Relaxed structures from a DFT study of Al on Si's site in a stack of amorphous SiO2 between Ru(0001) electrodes with 1.1 more O per nm²

They can include metastable forms and reference structures, such as a clean host or a free molecule. Learned potentials proposed many of the starting structures, and made any amorphous part.

A periodic cell (AlO74Ru75Si35), relaxed in r2SCAN:
185
Lattice="9.7515 0 0 0.3751 9.7442 0 0.5397 -0.2174 29.5115" pbc="T T T"
Ru 9.444 0.507 0.032
Ru 7.562 2.531 0.009
Ru 5.7 4.46 0.019
Ru 1.238 5.766 0.027
Ru 3.77 6.355 0
Ru 6.454 7.023 0.035
Ru 9.083 7.705 0.043
Ru 4.574 8.935 0.035
Ru 1.941 8.384 0.075
Ru 7.202 9.62 0.054
Ru 3.81 0.776 2.04
Ru 6.434 1.432 2.033
Ru 1.94 2.727 2.022
Ru 4.562 3.363 2.034
Ru 1.185 0.139 2.08
Ru 9.072 2.066 2.064
Ru 7.186 4.022 2.059
Ru 9.815 4.662 2.067
Ru 2.695 5.31 2.088
Ru 5.322 5.967 2.053
Ru 7.932 6.621 2.072
Ru 0.781 7.245 2.106
Ru 3.456 7.905 2.096
Ru 6.079 8.561 2.088
Ru 8.705 9.215 2.083
Ru 9.448 0.569 4.211
Ru 2.338 1.219 4.205
Ru 4.955 1.856 4.197
Ru 7.572 2.501 4.213
Ru 0.454 3.154 4.216
Ru 3.078 3.797 4.208
Ru 5.698 4.452 4.212
Ru 8.332 5.102 4.208
Ru 1.201 5.743 4.214
Ru 3.837 6.4 4.215
Ru 6.449 7.045 4.229
Ru 9.081 7.701 4.232
Ru 1.948 8.35 4.213
Ru 4.58 9.011 4.211
Ru 7.198 9.659 4.22
Ru 7.958 6.598 6.347
Ru 0.848 7.268 6.346
Ru 8.712 9.226 6.349
Ru 1.204 0.12 6.35
Ru 3.828 0.772 6.361
Ru 6.447 1.422 6.384
Ru 9.08 2.074 6.357
Ru 1.948 2.721 6.359
Ru 4.577 3.365 6.372
Ru 7.197 4.018 6.353
Ru 9.827 4.667 6.359
Ru 2.704 5.319 6.376
Ru 5.314 5.963 6.36
Ru 3.45 7.922 6.361
Ru 6.065 8.568 6.36
Ru 9.472 0.588 8.402
Ru 2.33 1.215 8.417
Ru 4.947 1.87 8.414
Ru 7.568 2.484 8.409
Ru 0.483 3.146 8.412
Ru 3.069 3.804 8.414
Ru 5.679 4.424 8.416
Ru 8.312 5.073 8.42
Ru 1.248 5.753 8.418
Ru 3.818 6.408 8.416
Ru 6.491 7.098 8.411
Ru 9.059 7.739 8.383
Ru 1.964 8.366 8.415
Ru 4.541 9.002 8.42
Ru 7.221 9.661 8.424
O 7.795 7.811 10.03
O 8.073 5.197 10.347
Si 8.101 6.612 11.161
O 9.589 6.833 11.756
O 6.877 6.669 12.179
O 5.515 8.885 12.568
O 2.702 0.493 12.815
O 1.877 5.565 12.938
O 4.335 6.46 12.9
Si 0.765 6.746 13.109
Si 5.693 7.321 13.08
O 1.534 8.151 13.31
Si 4.213 0.17 13.428
Si 3.311 5.521 13.788
O 4.968 1.536 13.857
O 4.062 4.062 13.884
Si 2.401 9.287 14.027
O 9.437 6.638 14.298
O 6.204 7.292 14.581
O 3.914 8.962 14.608
O 0.386 2.658 14.7
O 7.952 4.387 14.725
Si 4.376 2.758 14.8
O 1.192 0.304 15.175
O 2.905 6.068 15.212
O 2.972 2.223 15.362
Si 8.7 5.746 15.406
Si 9.026 3.462 15.546
Si 1.454 1.842 15.635
O 5.372 2.984 16.061
O 9.767 4.797 16.193
Si 6.26 7.166 16.199
O 7.77 6.567 16.405
O 8.502 2.477 16.746
O 5.132 6.251 16.827
Al 3.374 6.45 16.83
O 6.276 8.677 16.784
O 1.202 2.234 17.198
O 3.109 8.126 17.229
Si 5.621 2.704 17.652
O 6.281 1.248 17.919
Si 9.567 2.539 18.016
O 2.498 5.627 18.12
Si 6.208 9.466 18.181
O 4.187 2.818 18.403
O 6.598 3.779 18.35
O 9.217 3.971 18.718
Si 3.427 8.601 18.704
O 4.734 9.547 18.816
O 9.62 1.486 19.247
Si 7.747 4.415 19.264
O 7.45 5.999 19.287
O 7.143 8.688 19.255
O 2.203 9.49 19.252
Si 2.799 5.957 19.651
O 3.704 7.322 19.706
Si 3.653 3.078 19.897
Si 1.227 0.999 20.018
O 2.268 2.252 20.136
Si 7.602 7.395 20.074
O 3.497 4.632 20.285
O 9.161 7.579 20.404
O 1.611 6.279 20.727
O 7.741 3.856 20.803
O 4.822 2.612 20.962
O 0.817 0.44 21.479
Si 10.076 6.817 21.486
O 6.805 7.24 21.503
Si 8.483 4.161 22.189
O 9.334 5.53 22.162
O 3.572 1.056 22.535
Si 4.66 2.252 22.502
O 9.406 2.92 22.722
O 10.243 7.909 22.688
Si 1.276 9.321 22.822
Si 6.706 7.867 22.971
O 7.75 9.137 23.078
O 5.964 1.627 23.229
O 5.235 8.497 23.217
O 7.319 4.309 23.312
O 2.696 8.722 23.322
O 4.157 3.508 23.42
Si 4.049 9.523 23.505
Si 6.946 0.634 24.025
O 0.557 0.702 23.976
Si 9.51 2.103 24.119
O 6.941 6.759 24.149
O 8.059 1.609 24.644
Si 7.05 5.208 24.608
Si 4.207 4.124 24.901
O 3.801 0.453 24.997
O 3.222 5.38 25.108
O 6.301 -0.176 25.273
O 10.088 3.111 25.277
O 5.688 4.637 25.297
O 8.215 4.995 25.722
O 3.659 2.976 25.965
Si 9.595 4.331 26.244
Si 3.828 1.419 26.264
O 0.92 5.555 26.296
O 2.699 7.651 26.34
Si 2.466 6.023 26.379
Si 6.341 9.535 26.82
O 5.27 1.285 27.108
O 2.734 0.62 27.224
O 5.048 8.554 27.26
Si 3.337 8.669 27.455
O 7.67 9.171 27.604
O 9.411 3.733 27.772
O 3.062 5.451 27.812
Ru 2.811 0.986 29.492
Ru 5.454 1.657 29.464
Ru 0.924 2.962 29.493
Ru 3.613 3.622 29.505
Ru 8.861 4.859 29.498

A periodic cell (AlO74Ru75Si35, net moment 2.1 μB), relaxed in HSE06:
185
Lattice="9.7515 0 0 0.3751 9.7442 0 0.5397 -0.2174 29.5115" pbc="T T T"
Ru 2.273 1.183 0.014
Ru 7.572 2.544 0.044
Ru 0.374 3.192 0.021
Ru 3.069 3.85 0.034
Ru 5.693 4.45 0.05
Ru 8.326 5.041 0.029
Ru 3.736 6.347 0.043
Ru 9.451 0.498 0.059
Ru 1.254 5.747 0.069
Ru 6.471 7.039 0.065
Ru 9.063 7.709 0.07
Ru 1.955 8.372 0.128
Ru 4.568 8.924 0.068
Ru 7.196 9.609 0.093
Ru 3.813 0.764 2.047
Ru 6.433 1.43 2.035
Ru 1.935 2.72 2.028
Ru 4.565 3.358 2.04
Ru 1.18 0.135 2.102
Ru 9.073 2.055 2.075
Ru 7.176 4.02 2.07
Ru 9.808 4.659 2.075
Ru 2.69 5.304 2.098
Ru 5.322 5.959 2.058
Ru 7.936 6.609 2.083
Ru 0.776 7.238 2.119
Ru 3.459 7.9 2.116
Ru 6.077 8.556 2.096
Ru 8.704 9.211 2.086
Ru 9.443 0.57 4.193
Ru 2.343 1.217 4.185
Ru 4.955 1.854 4.174
Ru 7.574 2.493 4.2
Ru 0.453 3.146 4.199
Ru 3.076 3.792 4.187
Ru 5.691 4.451 4.196
Ru 8.327 5.097 4.2
Ru 1.196 5.743 4.203
Ru 3.841 6.387 4.198
Ru 6.446 7.04 4.208
Ru 9.089 7.689 4.213
Ru 1.942 8.339 4.197
Ru 4.583 9.01 4.189
Ru 7.194 9.66 4.202
Ru 1.198 0.114 6.306
Ru 3.835 0.759 6.31
Ru 6.438 1.423 6.349
Ru 9.08 2.069 6.311
Ru 1.942 2.723 6.307
Ru 4.574 3.361 6.327
Ru 7.193 4.01 6.311
Ru 9.818 4.656 6.327
Ru 2.7 5.309 6.335
Ru 5.316 5.959 6.323
Ru 7.959 6.591 6.297
Ru 0.844 7.265 6.307
Ru 3.453 7.923 6.319
Ru 6.055 8.567 6.303
Ru 8.717 9.224 6.301
Ru 9.477 0.564 8.332
Ru 2.325 1.204 8.335
Ru 4.952 1.873 8.346
Ru 0.497 3.153 8.348
Ru 3.058 3.814 8.337
Ru 3.787 6.39 8.339
Ru 6.529 7.104 8.331
Ru 9.028 7.733 8.305
Ru 1.986 8.366 8.345
Ru 7.233 9.638 8.344
Ru 7.567 2.483 8.351
Ru 5.667 4.417 8.359
Ru 8.306 5.074 8.372
Ru 1.253 5.729 8.351
Ru 4.535 8.997 8.353
O 7.803 7.814 9.954
O 8.085 5.216 10.286
Si 8.106 6.627 11.101
O 9.587 6.84 11.72
O 6.88 6.711 12.117
O 5.496 8.908 12.543
O 2.689 0.507 12.797
O 1.901 5.593 12.905
O 4.367 6.459 12.899
Si 5.71 7.346 13.047
Si 0.767 6.753 13.07
O 1.511 8.17 13.28
Si 4.197 0.183 13.413
Si 3.323 5.535 13.776
O 4.947 1.544 13.862
O 4.061 4.071 13.893
Si 2.383 9.298 13.998
O 9.448 6.61 14.261
O 6.243 7.347 14.539
O 3.892 8.97 14.579
O 10.105 2.649 14.692
O 7.944 4.384 14.722
Si 4.357 2.763 14.808
O 1.178 0.308 15.152
O 2.904 6.081 15.194
O 2.942 2.236 15.343
Si 8.705 5.742 15.38
Si 9.008 3.458 15.548
Si 1.43 1.843 15.62
O 5.335 2.973 16.087
O 9.756 4.792 16.182
Si 6.284 7.2 16.156
O 7.783 6.583 16.366
O 8.489 2.481 16.752
O 5.143 6.296 16.769
Al 3.386 6.466 16.807
O 6.315 8.697 16.768
O 1.181 2.234 17.181
O 3.088 8.128 17.229
Si 5.612 2.698 17.675
O 6.283 1.247 17.934
Si 9.559 2.543 18.014
O 2.539 5.621 18.102
Si 6.219 9.461 18.175
O 6.589 3.773 18.374
O 4.196 2.804 18.451
O 9.201 3.971 18.717
Si 3.421 8.605 18.696
O 4.741 9.529 18.79
O 2.219 9.518 19.246
O 9.634 1.499 19.252
Si 7.74 4.41 19.285
O 7.43 5.991 19.323
O 7.135 8.676 19.258
Si 2.802 5.959 19.637
O 3.687 7.332 19.704
Si 3.654 3.086 19.936
Si 1.238 1.012 20.025
Si 7.584 7.395 20.095
O 2.269 2.266 20.165
O 3.498 4.645 20.294
O 9.143 7.576 20.417
O 1.591 6.273 20.687
O 7.761 3.855 20.824
O 4.803 2.625 21.022
O 0.842 0.443 21.485
Si 10.081 6.817 21.477
O 6.791 7.27 21.528
Si 8.498 4.169 22.209
O 9.351 5.534 22.169
O 3.567 1.065 22.607
Si 4.655 2.256 22.559
O 10.269 7.912 22.669
O 9.414 2.933 22.758
Si 1.286 9.328 22.83
Si 6.695 7.873 23.005
O 7.742 9.133 23.137
O 5.958 1.62 23.276
O 7.338 4.328 23.331
O 5.231 8.505 23.272
O 2.693 8.737 23.372
O 4.163 3.511 23.479
Si 4.046 9.529 23.569
O 0.541 0.703 23.978
Si 6.939 0.632 24.076
Si 9.506 2.105 24.146
O 6.935 6.759 24.174
Si 7.065 5.213 24.633
O 8.058 1.611 24.671
Si 4.23 4.116 24.96
O 3.802 0.442 25.068
O 3.247 5.369 25.18
O 6.302 -0.159 25.34
O 10.08 3.1 25.317
O 5.714 4.632 25.331
O 8.233 5.005 25.744
O 3.7 2.961 26.022
Si 3.845 1.407 26.334
Si 9.599 4.326 26.281
O 0.936 5.538 26.336
Si 2.475 6.016 26.436
O 2.709 7.641 26.395
Si 6.347 9.519 26.888
O 5.28 1.269 27.191
O 2.748 0.614 27.297
O 5.048 8.55 27.335
Si 3.333 8.655 27.518
O 7.669 9.114 27.658
O 9.406 3.739 27.812
O 3.062 5.447 27.873
Ru 5.449 1.639 29.496

A periodic cell (AlO74Ru75Si35, net moment 1.9 μB), relaxed in HSE06:
185
Lattice="9.7515 0 0 0.3751 9.7442 0 0.5397 -0.2174 29.5115" pbc="T T T"
Ru 2.274 1.185 0.013
Ru 7.572 2.547 0.043
Ru 0.372 3.195 0.021
Ru 3.069 3.852 0.031
Ru 5.693 4.454 0.049
Ru 8.326 5.044 0.028
Ru 3.736 6.347 0.042
Ru 9.449 0.501 0.057
Ru 1.251 5.752 0.068
Ru 6.469 7.043 0.064
Ru 9.063 7.71 0.069
Ru 1.954 8.374 0.128
Ru 4.566 8.927 0.066
Ru 7.196 9.613 0.09
Ru 3.812 0.766 2.045
Ru 6.432 1.433 2.034
Ru 1.934 2.724 2.026
Ru 4.563 3.361 2.037
Ru 1.179 0.138 2.102
Ru 9.072 2.057 2.074
Ru 7.175 4.023 2.069
Ru 9.807 4.662 2.073
Ru 2.689 5.308 2.098
Ru 5.319 5.962 2.056
Ru 7.934 6.612 2.082
Ru 0.774 7.241 2.118
Ru 3.458 7.902 2.114
Ru 6.076 8.559 2.095
Ru 8.703 9.214 2.085
Ru 9.441 0.572 4.192
Ru 2.341 1.221 4.184
Ru 4.953 1.858 4.174
Ru 7.572 2.496 4.198
Ru 0.452 3.149 4.2
Ru 3.076 3.795 4.185
Ru 5.691 4.454 4.196
Ru 8.326 5.1 4.199
Ru 1.195 5.745 4.202
Ru 3.839 6.39 4.198
Ru 6.444 7.044 4.208
Ru 9.087 7.692 4.213
Ru 1.94 8.342 4.195
Ru 4.583 9.012 4.188
Ru 7.193 9.663 4.201
Ru 1.198 0.117 6.305
Ru 3.834 0.763 6.306
Ru 6.437 1.426 6.349
Ru 9.077 2.071 6.31
Ru 1.942 2.725 6.308
Ru 4.571 3.363 6.328
Ru 7.194 4.012 6.31
Ru 9.817 4.66 6.325
Ru 2.7 5.313 6.335
Ru 5.314 5.964 6.322
Ru 7.958 6.593 6.295
Ru 0.843 7.269 6.306
Ru 3.45 7.925 6.317
Ru 6.053 8.571 6.304
Ru 8.717 9.226 6.299
Ru 9.478 0.567 8.331
Ru 2.324 1.209 8.335
Ru 4.953 1.878 8.347
Ru 0.495 3.155 8.347
Ru 3.057 3.815 8.337
Ru 1.25 5.734 8.349
Ru 3.792 6.391 8.339
Ru 6.526 7.108 8.33
Ru 9.027 7.736 8.306
Ru 1.98 8.369 8.344
Ru 7.231 9.64 8.342
Ru 7.566 2.488 8.351
Ru 5.665 4.419 8.357
Ru 8.305 5.075 8.369
Ru 4.534 8.997 8.352
O 7.802 7.813 9.955
O 8.08 5.214 10.283
Si 8.103 6.623 11.1
O 9.584 6.834 11.72
O 6.878 6.706 12.116
O 5.497 8.904 12.542
O 2.69 0.505 12.793
O 1.899 5.59 12.907
O 4.364 6.456 12.898
Si 5.708 7.342 13.046
Si 0.766 6.75 13.07
O 1.511 8.167 13.274
Si 4.197 0.181 13.411
Si 3.322 5.533 13.777
O 4.949 1.542 13.86
O 4.06 4.069 13.894
Si 2.382 9.297 13.993
O 9.45 6.611 14.263
O 6.241 7.342 14.538
O 3.891 8.968 14.576
O 10.11 2.653 14.692
O 7.947 4.384 14.721
Si 4.359 2.76 14.807
O 1.175 0.307 15.145
O 2.903 6.08 15.194
O 2.945 2.23 15.344
Si 8.706 5.743 15.382
Si 9.012 3.459 15.549
Si 1.432 1.84 15.618
O 5.337 2.97 16.086
O 9.756 4.793 16.186
Si 6.282 7.198 16.155
O 7.782 6.583 16.366
O 8.492 2.478 16.749
O 5.142 6.293 16.769
Al 3.385 6.465 16.808
O 6.309 8.696 16.765
O 1.184 2.228 17.18
O 3.09 8.127 17.232
Si 5.614 2.695 17.674
O 6.285 1.244 17.933
Si 9.561 2.535 18.013
O 2.537 5.619 18.102
Si 6.219 9.458 18.173
O 4.197 2.801 18.449
O 6.591 3.768 18.374
O 9.204 3.961 18.719
Si 3.426 8.599 18.701
O 4.744 9.526 18.795
O 9.636 1.487 19.247
Si 7.743 4.404 19.285
O 7.436 5.984 19.324
O 7.139 8.67 19.25
O 2.222 9.502 19.263
Si 2.804 5.954 19.636
O 3.698 7.322 19.702
Si 3.654 3.08 19.933
Si 1.237 1.004 20.027
Si 7.587 7.391 20.092
O 2.269 2.257 20.161
O 3.493 4.638 20.293
O 9.145 7.574 20.416
O 1.597 6.276 20.689
O 7.762 3.848 20.825
O 4.803 2.62 21.02
O 0.834 0.445 21.489
Si 10.083 6.815 21.476
O 6.792 7.27 21.525
Si 8.499 4.167 22.209
O 9.354 5.53 22.165
O 3.562 1.068 22.609
Si 4.653 2.256 22.558
O 10.267 7.911 22.671
O 9.415 2.931 22.761
Si 1.282 9.327 22.832
Si 6.694 7.874 23.002
O 7.741 9.134 23.135
O 5.954 1.62 23.277
O 7.338 4.328 23.33
O 5.23 8.507 23.266
O 2.691 8.736 23.37
O 4.163 3.514 23.475
Si 4.044 9.529 23.568
O 0.539 0.7 23.982
Si 6.937 0.632 24.076
Si 9.505 2.103 24.148
O 6.932 6.759 24.171
Si 7.064 5.213 24.631
O 8.055 1.61 24.671
Si 4.229 4.117 24.958
O 3.801 0.439 25.068
O 3.246 5.369 25.181
O 6.3 -0.161 25.339
O 10.077 3.099 25.319
O 5.713 4.632 25.329
O 8.231 5.006 25.743
O 3.7 2.96 26.019
Si 3.844 1.406 26.333
Si 9.597 4.326 26.28
O 0.934 5.538 26.336
Si 2.473 6.015 26.436
O 2.707 7.641 26.396
Si 6.346 9.518 26.886
O 5.279 1.269 27.189
O 2.747 0.615 27.296
O 5.046 8.55 27.334
Si 3.331 8.655 27.518
O 7.667 9.112 27.656
O 9.403 3.739 27.813
O 3.061 5.447 27.873
Ru 5.447 1.641 29.495
